Relaxed surfaces of NiZr19Br19 (R-3)

Miller indices refer to the conventional cell with roughly a = 15.3 Å, c = 28.1 Å. A slab's termination, or an adsorbate's site, needn't be the most stable one. Unless it was free, the lattice is the bulk crystal's, which may come from another functional.

A (0001) slab (76 Br, 4 Ni and 76 Zr atoms), relaxed in r2SCAN+rVV10:
156
Lattice="15.3444 0 0 -7.6722 13.2887 0 0 0 32.3317" pbc="T T F"
Ni 0 0 8.005
Br 0.906 2.084 8.215
Br -6.32 11.462 8.215
Br 5.414 13.031 8.215
Br 4.031 0.465 8.41
Br 10.049 1.187 8.433
Br 6.857 2.573 8.441
Br 12.926 3.258 8.41
Br 3.675 3.992 8.433
Br 9.688 4.652 8.441
Br 0.408 5.403 8.425
Br 6.472 6.064 8.441
Br -2.823 6.748 8.423
Br 3.24 7.47 8.423
Br 9.292 8.11 8.433
Br 0 8.859 8.428
Br 6.059 9.565 8.41
Br -3.197 10.234 8.425
Br 2.789 10.941 8.425
Br -0.416 12.36 8.423
Zr 0 0 10.312
Zr 6.043 0.699 10.306
Zr 12.108 1.393 10.284
Zr 2.824 2.106 10.284
Zr 8.868 2.804 10.329
Zr -0.391 3.498 10.283
Zr 5.667 4.207 10.329
Zr 11.718 4.884 10.306
Zr 2.433 5.603 10.304
Zr 8.482 6.278 10.329
Zr -0.807 6.997 10.31
Zr 5.256 7.706 10.306
Zr -4.036 8.38 10.304
Zr 2.016 9.091 10.31
Zr 8.084 9.79 10.284
Zr -1.209 10.489 10.31
Zr 4.838 11.201 10.283
Zr -4.447 11.878 10.283
Zr 1.603 12.594 10.304
Zr 2.02 0.23 12.63
Zr 8.066 0.922 12.643
Zr 14.135 1.634 12.63
Zr 4.827 2.33 12.638
Zr 10.913 3.015 12.638
Zr 1.619 3.728 12.627
Zr -1.604 5.12 12.634
Zr 4.437 5.842 12.643
Zr 10.513 6.525 12.643
Zr 1.217 7.221 12.637
Zr 7.277 7.943 12.638
Zr -2.027 8.624 12.637
Zr 4.041 9.34 12.634
Zr -5.253 10.023 12.627
Zr 0.81 10.732 12.637
Zr 6.862 11.424 12.63
Zr -2.436 12.118 12.634
Zr 3.634 12.827 12.627
Zr 7.672 4.43 12.722
Br 4.022 0.457 14.52
Br 10.089 1.164 14.523
Br 0.811 1.864 14.51
Br 12.938 3.255 14.52
Br 3.635 3.969 14.523
Br 0.411 5.359 14.52
Br -2.805 6.764 14.523
Br 3.217 7.477 14.523
Br 9.292 8.156 14.523
Br 0 8.859 14.534
Br 6.056 9.577 14.52
Br -3.236 10.253 14.52
Br 2.825 10.965 14.52
Br -6.463 11.654 14.51
Br -0.412 12.336 14.523
Br 5.652 13.059 14.51
Br 6.813 2.464 14.58
Br 9.804 4.669 14.58
Br 6.399 6.157 14.58
Ni 7.672 4.43 15.454
Ni 0 8.859 16.878
Br 2.02 0.23 17.821
Br 8.084 0.952 17.809
Br 14.135 1.634 17.821
Br 4.847 2.324 17.812
Br 10.908 3.035 17.812
Br 1.616 3.712 17.812
Br 7.672 4.43 17.798
Br -1.62 5.133 17.808
Br 4.455 5.811 17.809
Br 10.477 6.525 17.809
Br 1.273 7.132 17.752
Br 7.262 7.929 17.812
Br -2.132 8.62 17.752
Br 4.037 9.32 17.808
Br -5.266 10.033 17.812
Br 0.859 10.825 17.752
Br 6.861 11.424 17.821
Br -2.417 12.125 17.808
Br 3.65 12.832 17.812
Zr 0 8.859 19.609
Zr 4.038 0.462 19.704
Zr 10.109 1.171 19.697
Zr 0.81 1.864 19.702
Zr 6.862 2.557 19.694
Zr 12.926 3.266 19.704
Zr 3.632 3.949 19.697
Zr 9.699 4.664 19.694
Zr 0.396 5.346 19.694
Zr 6.455 6.068 19.694
Zr -2.841 6.764 19.688
Zr 3.235 7.447 19.688
Zr 9.276 8.169 19.697
Zr 6.053 9.561 19.704
Zr -3.241 10.273 19.694
Zr 2.845 10.958 19.694
Zr -6.463 11.655 19.702
Zr -0.394 12.367 19.688
Zr 5.653 13.058 19.702
Zr 0 0 22.02
Zr 6.069 0.695 22.027
Zr 12.119 1.41 22.049
Zr 2.834 2.088 22.049
Zr 8.881 2.8 22.021
Zr -0.412 3.499 22.047
Zr 5.656 4.198 22.021
Zr 11.708 4.908 22.027
Zr 2.416 5.583 22.026
Zr 8.479 6.291 22.021
Zr -0.81 7.011 22.003
Zr 5.24 7.685 22.027
Zr -4.045 8.405 22.026
Zr 2.005 9.082 22.003
Zr 8.063 9.791 22.049
Zr -1.196 10.484 22.003
Zr 4.848 11.183 22.047
Zr -4.436 11.896 22.047
Zr 1.629 12.59 22.026
Br 8.089 0.929 23.908
Br 4.883 2.348 23.906
Br 10.869 3.055 23.906
Br 1.613 3.723 23.922
Br 7.672 4.43 23.904
Br -1.62 5.179 23.899
Br 4.432 5.819 23.908
Br 10.495 6.54 23.908
Br 1.201 7.225 23.891
Br 7.264 7.886 23.906
Br -2.016 8.636 23.891
Br 3.997 9.296 23.899
Br -5.254 10.03 23.922
Br 0.815 10.716 23.891
Br -2.377 12.102 23.899
Br 3.641 12.824 23.922
Br 2.258 0.258 24.117
Br 13.992 1.827 24.117
Br 6.766 11.204 24.117
Ni 0 0 24.327
